Relaxed structures from a DFT study of the gas-phase oxidative addition Ir(EtCp) + CH4 → IrH(EtCp)(CH3)

They can include metastable forms and fragments. Learned potentials proposed many of the starting structures.

A free molecule (8 C, 13 H and 1 Ir atoms, singlet), relaxed in ωB97X-D3(BJ):
22
pbc="F F F"
Ir 0.812 0.194 0.992
C 0.691 2.238 1.11
H 1.539 2.49 1.787
H -0.205 2.638 1.609
H 0.847 2.771 0.157
C -2.197 0.519 -0.973
H -3.291 0.52 -1.094
H -1.932 1.233 -0.18
H -1.76 0.883 -1.917
C -1.696 -0.881 -0.625
H -1.955 -1.59 -1.432
H -2.197 -1.246 0.286
C -0.212 -0.961 -0.4
C 0.457 -1.916 0.465
H -0.036 -2.62 1.133
C 1.839 -1.664 0.375
H 2.619 -2.15 0.96
C 2.064 -0.656 -0.653
H 3.038 -0.267 -0.952
C 0.819 -0.261 -1.165
H 0.643 0.491 -1.932
H 0.114 0.233 2.446

An intermediate (8 C, 13 H and 1 Ir atoms, triplet), relaxed in ωB97X-D3(BJ):
22
pbc="F F F"
Ir 0.311 -0.966 -0.427
C -2.299 1.355 0.853
H -2.1 2.189 0.162
H -2.553 0.471 0.247
H -3.177 1.628 1.46
C -1.09 1.062 1.74
H -1.333 0.253 2.447
H -0.856 1.95 2.355
C 0.149 0.668 0.981
C 1.154 -0.268 1.435
H 1.114 -0.831 2.368
C 2.252 -0.238 0.509
H 3.167 -0.824 0.58
C 1.926 0.691 -0.522
H 2.545 0.926 -1.387
C 0.648 1.262 -0.233
H 0.143 2.023 -0.826
C -0.002 -2.27 -2.341
H -0.76 -3.06 -2.388
H -0.544 -1.283 -2.192
H 0.558 -2.178 -3.278
H 0.749 -2.561 -1.543
